Relaxed structures: P4/mmm NbRu(111) on Pnma BaCu2S2(100)

5 cells of NbRu(111) on 2 of BaCu2S2(100), with [11-2] along [010]; the film is strained by −0.4% and −3.9% in the plane and +3.4% along its normal. The learned potential PET-MAD placed the film on the substrate, for up to three pairs of terminations. DFT then relaxed up to 6 Å on each side of the interface, with the rest of the substrate held and the rest of the film rigid, and the same atoms of each slab alone.

The interface (20 Ba, 40 Cu, 35 Nb, 35 Ru and 40 S atoms), relaxed in r2SCAN+rVV10:
170
Lattice="-8.0061 0 0 -4.003 -10.3203 0 0 0 48" pbc="T T F"
S -9.01 -5.571 6.533
S -5.007 -5.571 6.533
Ba -7.01 -3.516 7.23
Ba -3.007 -3.516 7.23
Ba -9.006 -8.392 7.554
Ba -5.003 -8.392 7.554
S -7.007 -0.398 8.091
S -3.004 -0.398 8.091
Cu -9.02 -5.573 8.849
Cu -5.017 -5.573 8.849
Cu -5.005 -1.202 8.995
Cu -1.002 -1.202 8.995
S -7.004 -6.9 9.531
S -3.001 -6.9 9.531
S -9.007 -3.419 9.804
S -5.004 -3.419 9.804
Cu -11.008 -9.215 10.14
Cu -7.005 -9.215 10.14
Cu -7.017 -4.678 10.41
Cu -3.014 -4.678 10.41
S -9.008 -9.923 11.072
S -5.005 -9.923 11.072
Ba -7.006 -1.821 11.814
Ba -3.003 -1.821 11.814
Ba -9.007 -6.986 12.01
Ba -5.004 -6.986 12.01
S -7.005 -4.742 12.773
S -3.002 -4.742 12.773
Cu -9.007 -9.867 13.464
Cu -5.004 -9.867 13.464
Cu -9.007 -3.996 13.705
Cu -5.004 -3.996 13.705
S -11.008 -8.592 14.039
S -7.005 -8.592 14.039
S -5.004 -1.728 14.395
S -1.001 -1.728 14.395
Cu -7.005 -6.324 14.729
Cu -3.002 -6.324 14.729
Cu -7.005 -0.453 14.971
Cu -3.002 -0.453 14.971
S -9.007 -5.578 15.662
S -5.004 -5.578 15.662
Ba -7.005 -3.335 16.424
Ba -3.002 -3.335 16.424
Ba -9.007 -8.495 16.605
Ba -5.004 -8.495 16.605
S -7.005 -0.418 17.367
S -3.002 -0.418 17.367
Cu -9.007 -5.613 18.058
Cu -5.004 -5.613 18.058
Cu -5.004 -1.164 18.299
Cu -1.001 -1.164 18.299
S -7.005 -6.888 18.634
S -3.002 -6.888 18.634
S -9.007 -3.432 18.989
S -5.004 -3.432 18.989
Cu -11.008 -9.156 19.324
Cu -7.005 -9.156 19.324
Cu -7.005 -4.707 19.565
Cu -3.002 -4.707 19.565
S -9.007 -9.902 20.256
S -5.004 -9.902 20.256
Ba -7.005 -1.825 21.018
Ba -3.002 -1.825 21.018
Ba -9.007 -6.986 21.199
Ba -5.004 -6.986 21.199
S -7.005 -4.742 21.961
S -3.002 -4.742 21.961
Cu -9.007 -9.867 22.652
Cu -5.004 -9.867 22.652
Cu -9.007 -3.996 22.893
Cu -5.004 -3.996 22.893
S -11.008 -8.592 23.228
S -7.005 -8.592 23.228
S -5.004 -1.728 23.584
S -1.001 -1.728 23.584
Cu -3.006 -6.352 23.995
Cu -6.995 -6.334 23.971
Cu -3.011 -0.444 24.071
Cu -7.021 -0.452 24.165
S -8.968 -5.591 24.959
S -5.027 -5.602 24.975
Ba -2.978 -3.343 25.491
Ba -6.973 -3.3 25.661
Ba -9.033 -8.511 25.822
Ba -5.035 -8.527 25.87
S -2.992 -0.532 26.373
S -6.977 -0.368 26.534
Cu -9.005 -5.474 27.386
Cu -5.05 -5.515 27.427
Cu -5.02 -0.962 27.552
S -3.053 -6.628 27.806
Cu -0.756 -0.741 27.892
S -8.975 -3.196 27.974
S -4.863 -3.182 27.999
S -7.129 -8.322 28.138
Cu -7.06 -6.267 28.762
Cu -2.952 -4.278 28.828
Cu -3.056 -0.191 28.801
Cu -11.096 -8.644 28.852
Ru -5.548 -8.463 29.846
Ru -9.61 -6.445 29.815
Ru -5.816 -4.401 29.77
Ru -1.796 -2.104 29.893
Ru -5.754 -0.173 29.922
Nb -8.259 -4.297 30.118
Nb -4.316 -6.41 30.15
Nb -4.284 -2.212 30.235
Nb -8.317 -8.485 30.272
Nb -0.259 -0.221 30.484
Ru -7.025 -6.408 31.52
Ru -3.057 -4.285 31.479
Ru -11.02 -8.409 31.552
Ru -7.008 -2.312 31.557
Ru -2.971 -0.212 31.601
Nb -9.646 -6.323 32.33
Nb -5.606 -4.326 32.31
Nb -5.651 -8.451 32.378
Nb -1.613 -2.326 32.409
Nb -5.587 -0.207 32.357
Ru -8.375 -8.434 33.233
Ru -4.364 -6.378 33.194
Ru -8.255 -4.359 33.278
Ru -4.284 -2.272 33.263
Ru -0.267 -0.205 33.289
Nb -10.903 -8.407 34.245
Nb -6.901 -6.409 34.248
Nb -2.9 -4.374 34.282
Nb -6.87 -2.28 34.26
Nb -2.895 -0.18 34.282
Ru -5.443 -8.467 35.16
Ru -9.446 -6.403 35.16
Ru -5.443 -4.339 35.16
Ru -1.44 -2.275 35.16
Ru -5.443 -0.211 35.16
Nb -8.016 -8.467 36.099
Nb -4.013 -6.403 36.099
Nb -8.016 -4.339 36.099
Nb -4.013 -2.275 36.099
Nb -8.016 -0.211 36.099
Ru -10.613 -8.467 37.075
Ru -6.61 -6.403 37.075
Ru -2.607 -4.339 37.075
Ru -6.61 -2.275 37.075
Ru -2.607 -0.21 37.075
Nb -5.226 -8.467 37.965
Nb -9.229 -6.403 37.965
Nb -5.226 -4.339 37.965
Nb -1.223 -2.275 37.965
Nb -5.226 -0.211 37.965
Ru -7.782 -8.469 38.967
Ru -3.779 -6.405 38.967
Ru -7.782 -4.341 38.967
Ru -3.779 -2.277 38.967
Ru -7.782 -0.213 38.967
Nb -10.451 -8.467 39.961
Nb -6.448 -6.403 39.961
Nb -2.445 -4.339 39.961
Nb -6.448 -2.275 39.961
Nb -2.445 -0.211 39.961
Ru -5.107 -8.468 40.689
Ru -9.11 -6.404 40.689
Ru -5.107 -4.34 40.689
Ru -1.104 -2.276 40.689
Ru -5.107 -0.212 40.689
Nb -7.819 -8.465 41.528
Nb -3.816 -6.401 41.528
Nb -7.819 -4.337 41.528
Nb -3.816 -2.273 41.528
Nb -7.819 -0.209 41.528

The strained slab of P4/mmm NbRu(111) alone (35 Nb and 35 Ru atoms), relaxed in r2SCAN+rVV10:
70
Lattice="-8.0061 0 0 -4.003 -10.3203 0 0 0 25.6" pbc="T T F"
Ru -9.944 -6.401 7.049
Ru -5.939 -4.332 7.05
Ru -5.984 -0.212 7.028
Ru -5.948 -8.507 7.06
Ru -1.958 -2.236 7.055
Nb -8.508 -8.484 7.552
Nb -4.501 -6.428 7.568
Nb -8.508 -4.33 7.561
Nb -4.508 -2.276 7.551
Nb -0.476 -0.223 7.579
Ru -11.23 -8.476 8.588
Ru -7.239 -6.42 8.567
Ru -3.236 -4.332 8.573
Ru -7.233 -2.287 8.59
Ru -3.275 -0.217 8.577
Nb -5.821 -8.501 9.492
Nb -9.825 -6.402 9.47
Nb -5.823 -4.352 9.474
Nb -1.82 -2.254 9.493
Nb -5.815 -0.221 9.477
Ru -8.507 -8.471 10.326
Ru -4.509 -6.415 10.319
Ru -8.512 -4.344 10.319
Ru -4.496 -2.29 10.333
Ru -0.43 -0.222 10.382
Nb -11.013 -8.451 11.393
Nb -7.03 -6.416 11.379
Nb -3.023 -4.346 11.382
Nb -7.012 -2.306 11.393
Nb -3.018 -0.214 11.389
Ru -5.529 -8.486 12.284
Ru -9.532 -6.422 12.284
Ru -5.529 -4.358 12.284
Ru -1.526 -2.293 12.284
Ru -5.529 -0.23 12.284
Nb -8.102 -8.486 13.223
Nb -4.099 -6.422 13.223
Nb -8.102 -4.358 13.223
Nb -4.099 -2.293 13.223
Nb -0.096 -0.23 13.223
Ru -10.699 -8.485 14.199
Ru -6.696 -6.421 14.199
Ru -2.693 -4.357 14.199
Ru -6.696 -2.293 14.199
Ru -2.693 -0.229 14.199
Nb -5.312 -8.486 15.089
Nb -9.315 -6.422 15.089
Nb -5.312 -4.357 15.089
Nb -1.309 -2.293 15.089
Nb -5.312 -0.229 15.089
Ru -7.868 -8.488 16.092
Ru -3.865 -6.424 16.092
Ru -7.868 -4.359 16.092
Ru -3.865 -2.296 16.092
Ru -7.868 -0.231 16.092
Nb -10.537 -8.486 17.085
Nb -6.534 -6.422 17.085
Nb -2.531 -4.358 17.085
Nb -6.534 -2.293 17.085
Nb -2.531 -0.229 17.085
Ru -5.193 -8.487 17.813
Ru -9.196 -6.423 17.813
Ru -5.193 -4.359 17.813
Ru -1.19 -2.295 17.813
Ru -5.193 -0.231 17.813
Nb -7.905 -8.484 18.653
Nb -3.902 -6.42 18.653
Nb -7.905 -4.356 18.653
Nb -3.902 -2.292 18.653
Nb -7.905 -0.228 18.653

The interface (20 Ba, 40 Cu, 35 Nb, 35 Ru and 40 S atoms), relaxed in r2SCAN+rVV10:
170
Lattice="-8.0061 0 0 -4.003 -10.3203 0 0 0 50.4" pbc="T T F"
S -9.01 -5.571 7.613
S -5.007 -5.571 7.613
Ba -7.01 -3.516 8.311
Ba -3.007 -3.516 8.311
Ba -9.006 -8.392 8.635
Ba -5.003 -8.392 8.635
S -7.007 -0.398 9.172
S -3.004 -0.398 9.172
Cu -9.02 -5.573 9.929
Cu -5.017 -5.573 9.929
Cu -5.005 -1.202 10.075
Cu -1.002 -1.202 10.075
S -7.004 -6.9 10.611
S -3.001 -6.9 10.611
S -9.007 -3.419 10.884
S -5.004 -3.419 10.884
Cu -11.008 -9.215 11.22
Cu -7.005 -9.215 11.22
Cu -7.017 -4.678 11.491
Cu -3.014 -4.678 11.491
S -9.008 -9.923 12.152
S -5.005 -9.923 12.152
Ba -7.006 -1.821 12.894
Ba -3.003 -1.821 12.894
Ba -9.007 -6.986 13.091
Ba -5.004 -6.986 13.091
S -7.005 -4.742 13.853
S -3.002 -4.742 13.853
Cu -9.007 -9.867 14.544
Cu -5.004 -9.867 14.544
Cu -9.007 -3.996 14.785
Cu -5.004 -3.996 14.785
S -11.008 -8.592 15.12
S -7.005 -8.592 15.12
S -5.004 -1.728 15.476
S -1.001 -1.728 15.476
Cu -7.005 -6.324 15.81
Cu -3.002 -6.324 15.81
Cu -7.005 -0.453 16.051
Cu -3.002 -0.453 16.051
S -9.007 -5.578 16.742
S -5.004 -5.578 16.742
Ba -7.005 -3.335 17.505
Ba -3.002 -3.335 17.505
Ba -9.007 -8.495 17.685
Ba -5.004 -8.495 17.685
S -7.005 -0.418 18.447
S -3.002 -0.418 18.447
Cu -9.007 -5.613 19.138
Cu -5.004 -5.613 19.138
Cu -5.004 -1.164 19.38
Cu -1.001 -1.164 19.38
S -7.005 -6.888 19.714
S -3.002 -6.888 19.714
S -9.007 -3.432 20.07
S -5.004 -3.432 20.07
Cu -11.008 -9.156 20.404
Cu -7.005 -9.156 20.404
Cu -7.005 -4.707 20.645
Cu -3.002 -4.707 20.645
S -9.007 -9.902 21.337
S -5.004 -9.902 21.337
Ba -7.005 -1.825 22.099
Ba -3.002 -1.825 22.099
Ba -9.007 -6.986 22.279
Ba -5.004 -6.986 22.279
S -7.005 -4.742 23.041
S -3.002 -4.742 23.041
Cu -9.007 -9.867 23.733
Cu -5.004 -9.867 23.733
Cu -9.007 -3.996 23.974
Cu -5.004 -3.996 23.974
S -11.008 -8.592 24.308
S -7.005 -8.592 24.308
S -5.004 -1.728 24.664
S -1.001 -1.728 24.664
Cu -7.044 -6.368 25.009
Cu -3.013 -6.354 24.983
Cu -2.954 -0.48 25.2
Cu -7.035 -0.462 25.286
S -5.03 -5.535 25.76
S -9.053 -5.714 25.969
Ba -7.183 -3.387 26.596
Ba -3.069 -3.362 26.643
Ba -4.916 -8.337 26.836
Ba -8.933 -8.736 26.913
S -7.128 -0.422 27.735
S -2.903 -0.447 27.883
Cu -8.991 -5.83 28.328
S -6.765 -6.792 28.709
S -5.285 -3.327 28.75
S -10.586 -7.337 29.09
Cu -0.998 -0.001 29.141
S -9.477 -3.798 29.267
Cu -5.032 -5.484 29.448
Cu -4.579 -1.264 29.384
Cu -7.027 -1.017 30.091
Cu -7.247 -9.823 30.238
Cu -3.522 -3.66 30.24
Cu -7.584 -5.452 30.426
Nb -10.08 -9.014 30.899
Nb -5.809 -7.581 30.89
Nb -1.646 -1.845 30.947
Nb -10.149 -5.881 31.062
Nb -5.924 -3.273 31.131
Ru -4.708 -9.751 31.675
Ru -4.641 -5.564 31.97
Ru -4.303 -1.536 32.038
Ru -8.261 -7.63 32.099
Ru -8.355 -3.519 32.21
Nb -7.014 -9.771 32.755
Nb -3.087 -7.74 32.9
Nb -3.019 -3.736 32.896
Nb -7.053 -1.15 32.873
Nb -7 -5.529 32.958
Ru -5.777 -7.685 33.698
Ru -1.745 -1.479 33.7
Ru -9.438 -9.736 33.912
Ru -9.459 -5.63 33.935
Ru -5.62 -3.498 33.869
Nb -4.184 -9.695 34.67
Nb -4.155 -5.848 34.7
Nb -4.154 -1.529 34.74
Nb -8.173 -7.671 34.787
Nb -8.224 -3.325 34.836
Ru -6.816 -9.739 35.608
Ru -6.787 -5.594 35.65
Ru -2.864 -3.588 35.61
Ru -6.638 -1.459 35.748
Ru -10.632 -7.693 35.824
Nb -9.325 -9.746 36.632
Nb -5.322 -7.682 36.632
Nb -9.325 -5.618 36.632
Nb -5.322 -3.554 36.632
Nb -1.319 -1.49 36.632
Ru -3.892 -9.746 37.571
Ru -7.895 -7.682 37.571
Ru -3.892 -5.618 37.571
Ru -7.895 -3.554 37.571
Ru -3.892 -1.49 37.571
Nb -6.506 -9.746 38.47
Nb -10.509 -7.682 38.47
Nb -6.506 -5.618 38.47
Nb -2.503 -3.554 38.47
Nb -6.506 -1.49 38.47
Ru -9.119 -9.746 39.487
Ru -5.116 -7.682 39.487
Ru -9.119 -5.618 39.487
Ru -5.116 -3.554 39.487
Ru -1.113 -1.49 39.487
Nb -3.794 -9.746 40.414
Nb -7.797 -7.682 40.414
Nb -3.794 -5.618 40.414
Nb -7.797 -3.554 40.414
Nb -3.794 -1.49 40.414
Ru -6.389 -9.747 41.192
Ru -10.393 -7.683 41.192
Ru -6.39 -5.619 41.192
Ru -2.386 -3.555 41.192
Ru -6.389 -1.491 41.192
Nb -9.139 -9.746 42.337
Nb -5.136 -7.682 42.337
Nb -9.139 -5.618 42.337
Nb -5.136 -3.554 42.337
Nb -1.133 -1.49 42.337
Ru -11.667 -9.745 42.844
Ru -7.664 -7.681 42.844
Ru -3.661 -5.617 42.844
Ru -7.664 -3.553 42.844
Ru -3.661 -1.489 42.844

The strained slab of P4/mmm NbRu(111) alone (35 Nb and 35 Ru atoms), relaxed in r2SCAN+rVV10:
70
Lattice="-8.0061 0 0 -4.003 -10.3203 0 0 0 25.6" pbc="T T F"
Nb -1.85 -1.487 6.833
Nb -5.927 -7.479 6.961
Nb -9.938 -5.797 6.959
Nb -10.148 -9.841 7.186
Nb -6.126 -3.434 7.174
Ru -4.852 -9.751 7.7
Ru -8.844 -3.527 7.696
Ru -8.587 -7.642 7.873
Ru -4.582 -5.628 7.863
Ru -4.595 -1.483 7.903
Nb -7.269 -9.694 8.49
Nb -3.257 -3.581 8.501
Nb -3.273 -7.912 8.688
Nb -7.284 -5.356 8.691
Nb -7.296 -1.481 8.797
Ru -5.977 -7.659 9.503
Ru -9.986 -5.621 9.497
Ru -1.978 -1.476 9.466
Ru -9.595 -9.703 9.77
Ru -5.586 -3.582 9.78
Nb -4.38 -9.819 10.538
Nb -8.338 -7.439 10.542
Nb -4.346 -5.842 10.54
Nb -8.379 -3.458 10.54
Nb -4.295 -1.478 10.567
Ru -7.016 -9.696 11.352
Ru -3.003 -3.583 11.368
Ru -10.811 -7.696 11.577
Ru -6.821 -5.583 11.575
Ru -6.743 -1.476 11.606
Nb -9.46 -9.738 12.438
Nb -5.457 -7.673 12.438
Nb -9.46 -5.609 12.438
Nb -5.457 -3.545 12.438
Nb -1.454 -1.481 12.438
Ru -4.027 -9.738 13.377
Ru -8.03 -7.673 13.377
Ru -4.027 -5.609 13.377
Ru -8.03 -3.545 13.377
Ru -4.027 -1.481 13.377
Nb -6.641 -9.738 14.277
Nb -10.644 -7.673 14.277
Nb -6.641 -5.609 14.277
Nb -2.638 -3.545 14.277
Nb -6.641 -1.481 14.277
Ru -9.254 -9.738 15.293
Ru -5.251 -7.674 15.293
Ru -9.254 -5.61 15.293
Ru -5.251 -3.546 15.293
Ru -1.248 -1.481 15.293
Nb -3.929 -9.737 16.221
Nb -7.932 -7.673 16.221
Nb -3.929 -5.609 16.221
Nb -7.932 -3.545 16.221
Nb -3.929 -1.481 16.221
Ru -6.524 -9.739 16.998
Ru -10.527 -7.674 16.998
Ru -6.524 -5.61 16.998
Ru -2.521 -3.546 16.998
Ru -6.524 -1.482 16.998
Nb -9.274 -9.737 18.143
Nb -5.271 -7.673 18.143
Nb -9.274 -5.609 18.143
Nb -5.271 -3.545 18.143
Nb -1.268 -1.481 18.143
Ru -3.796 -9.736 18.65
Ru -7.799 -7.672 18.65
Ru -3.796 -5.608 18.65
Ru -7.799 -3.544 18.65
Ru -3.796 -1.48 18.65

The interface (20 Ba, 40 Cu, 35 Nb, 35 Ru and 40 S atoms), relaxed in r2SCAN+rVV10:
170
Lattice="-8.0061 0 0 -4.003 -10.3203 0 0 0 50.4" pbc="T T F"
Ba -9.01 -6.565 7.502
Ba -5.007 -6.565 7.502
S -7.006 -4.437 7.973
S -3.003 -4.437 7.973
Cu -9.009 -3.413 8.353
Cu -5.006 -3.413 8.353
Cu -9.007 -9.667 8.91
Cu -5.004 -9.667 8.91
S -11.01 -8.462 8.98
S -7.007 -8.462 8.98
S -5.001 -1.517 9.542
S -0.998 -1.517 9.542
Cu -7.008 -6.186 9.886
Cu -3.005 -6.186 9.886
Cu -7.003 -0.476 10.126
Cu -3 -0.476 10.126
S -9.008 -5.61 10.84
S -5.005 -5.61 10.84
Ba -7.007 -3.291 11.423
Ba -3.004 -3.291 11.423
Ba -9.008 -8.495 11.82
Ba -5.005 -8.495 11.82
S -7.005 -0.388 12.514
S -3.002 -0.388 12.514
Cu -9.007 -5.613 13.17
Cu -5.004 -5.613 13.17
Cu -5.004 -1.164 13.411
Cu -1.001 -1.164 13.411
S -7.005 -6.888 13.745
S -3.002 -6.888 13.745
S -9.007 -3.432 14.101
S -5.004 -3.432 14.101
Cu -11.008 -9.156 14.435
Cu -7.005 -9.156 14.435
Cu -7.005 -4.707 14.677
Cu -3.002 -4.707 14.677
S -9.007 -9.902 15.368
S -5.004 -9.902 15.368
Ba -7.005 -1.825 16.13
Ba -3.002 -1.825 16.13
Ba -9.007 -6.986 16.31
Ba -5.004 -6.986 16.31
S -7.005 -4.742 17.073
S -3.002 -4.742 17.073
Cu -9.007 -9.867 17.764
Cu -5.004 -9.867 17.764
Cu -9.007 -3.996 18.005
Cu -5.004 -3.996 18.005
S -11.008 -8.592 18.339
S -7.005 -8.592 18.339
S -5.004 -1.728 18.695
S -1.001 -1.728 18.695
Cu -7.005 -6.324 19.03
Cu -3.002 -6.324 19.03
Cu -7.005 -0.453 19.271
Cu -3.002 -0.453 19.271
S -9.007 -5.578 19.962
S -5.004 -5.578 19.962
Ba -7.005 -3.335 20.724
Ba -3.002 -3.335 20.724
Ba -9.007 -8.495 20.905
Ba -5.004 -8.495 20.905
S -7.005 -0.418 21.667
S -3.002 -0.418 21.667
Cu -9.007 -5.613 22.358
Cu -5.004 -5.613 22.358
Cu -5.004 -1.164 22.599
Cu -1.001 -1.164 22.599
S -7.005 -6.888 22.934
S -3.002 -6.888 22.934
S -9.007 -3.432 23.29
S -5.004 -3.432 23.29
Cu -11.008 -9.156 23.624
Cu -7.005 -9.156 23.624
Cu -7.005 -4.707 23.865
Cu -3.002 -4.707 23.865
S -8.997 -9.963 24.418
S -5.01 -9.949 24.425
Ba -7.021 -1.651 25.455
Ba -2.987 -1.568 25.591
Ba -9.037 -7.275 25.702
Ba -4.99 -7.256 25.685
S -7.049 -4.843 26.124
S -3.028 -4.744 26.148
Cu -5.058 -3.981 26.69
Cu -9.021 -4.01 26.819
S -10.925 -9.449 27.442
S -6.903 -9.37 27.778
Cu -8.908 -10.16 28.214
S -5.176 -2.256 28.377
S -0.913 -2.273 28.359
Cu -4.799 -9.803 28.716
S -4.827 -6.806 28.778
S -9.279 -6.571 28.805
Ba -6.973 -4.75 29.133
Ba -3.125 -4.254 29.214
Cu -6.829 -0.992 29.329
Cu -10.724 -8.243 29.508
Cu -7.795 -8.086 29.497
Cu -6.592 -9.959 30.329
Nb -1.036 -1.774 30.817
Nb -5.072 -7.623 30.962
Nb -5.507 -2.735 31.124
Nb -9.121 -9.836 31.215
Nb -9.332 -6.338 31.243
Ru -3.869 -9.895 31.261
Ru -3.6 -1.523 32.09
Ru -7.561 -7.819 32.165
Ru -3.883 -5.74 32.243
Ru -7.935 -3.612 32.184
Nb -10.591 -8.09 32.817
Nb -6.444 -5.587 32.8
Nb -2.474 -3.714 32.775
Nb -6.012 -9.861 32.858
Nb -6.645 -1.24 32.889
Ru -5.148 -3.546 33.832
Ru -8.81 -9.821 33.94
Ru -9.101 -5.761 33.895
Ru -5.214 -7.705 33.983
Ru -1.251 -1.665 33.961
Nb -11.632 -9.828 34.746
Nb -7.682 -7.745 34.831
Nb -3.721 -5.776 34.79
Nb -7.727 -3.513 34.817
Nb -3.703 -1.587 34.78
Ru -6.414 -5.617 35.612
Ru -2.433 -3.707 35.625
Ru -6.334 -9.835 35.735
Ru -10.281 -7.782 35.73
Ru -6.231 -1.532 35.774
Nb -8.924 -9.821 36.681
Nb -4.921 -7.757 36.681
Nb -8.924 -5.692 36.681
Nb -4.921 -3.628 36.681
Nb -0.918 -1.564 36.681
Ru -11.498 -9.821 37.62
Ru -7.494 -7.757 37.62
Ru -3.491 -5.692 37.62
Ru -7.494 -3.628 37.62
Ru -3.491 -1.564 37.62
Nb -6.105 -9.821 38.52
Nb -10.108 -7.757 38.52
Nb -6.105 -5.693 38.52
Nb -2.102 -3.628 38.52
Nb -6.105 -1.564 38.52
Ru -8.719 -9.821 39.536
Ru -4.715 -7.757 39.536
Ru -8.719 -5.693 39.536
Ru -4.715 -3.629 39.536
Ru -0.712 -1.565 39.536
Nb -11.399 -9.82 40.464
Nb -7.396 -7.756 40.464
Nb -3.393 -5.692 40.464
Nb -7.396 -3.628 40.464
Nb -3.393 -1.564 40.464
Ru -5.989 -9.822 41.241
Ru -9.992 -7.758 41.241
Ru -5.989 -5.694 41.241
Ru -1.986 -3.63 41.241
Ru -5.989 -1.565 41.241
Nb -8.739 -9.82 42.386
Nb -4.736 -7.756 42.386
Nb -8.739 -5.692 42.386
Nb -4.736 -3.628 42.386
Nb -0.733 -1.564 42.386
Ru -11.266 -9.819 42.893
Ru -7.263 -7.755 42.893
Ru -3.26 -5.691 42.893
Ru -7.263 -3.627 42.893
Ru -3.26 -1.563 42.893
